Relaxed crystal structures

Sr2Mg2ON2 (R-3m), relaxed in r2SCAN:
{"group": "R-3m", "cell": {"a": 3.623, "c": 27.969}, "sites": [["O", "3a", 0, 0, 0], ["Sr", "6c", 0, 0, 0.3867], ["N", "6c", 0, 0, 0.2163], ["Mg", "6c", 0, 0, 0.1372]]}

Sr2Zn2HfN4 (R-3m), relaxed in r2SCAN:
{"group": "R-3m", "cell": {"a": 3.422, "c": 36.58}, "sites": [["Hf", "3a", 0, 0, 0], ["N", "6c", 0, 0, 0.3018], ["Sr", "6c", 0, 0, 0.4132], ["N", "6c", 0, 0, 0.1277], ["Zn", "6c", 0, 0, 0.1894]]}

Sr2Zn2ZrN4 (R-3m), relaxed in r2SCAN:
{"group": "R-3m", "cell": {"a": 3.44, "c": 36.576}, "sites": [["Zr", "3a", 0, 0, 0], ["N", "6c", 0, 0, 0.3014], ["Sr", "6c", 0, 0, 0.4135], ["N", "6c", 0, 0, 0.1279], ["Zn", "6c", 0, 0, 0.1893]]}

Sr2HfSnN4 (R-3m), relaxed in r2SCAN:
{"group": "R-3m", "cell": {"a": 3.366, "c": 35.082}, "sites": [["Hf", "3a", 0, 0, 0], ["Sn", "3b", 0, 0, 0.5], ["N", "6c", 0, 0, 0.3666], ["Sr", "6c", 0, 0, 0.2494], ["N", "6c", 0, 0, 0.1329]]}

Sr2ZnPN (P63/mmc), relaxed in r2SCAN:
{"group": "P6_3/mmc", "cell": {"a": 3.96, "c": 15.638}, "sites": [["N", "2a", 0, 0, 0], ["Sr", "4f", "1/3", "2/3", 0.0846], ["Zn", "2b", 0, 0, 0.25], ["P", "2d", "1/3", "2/3", 0.75]]}
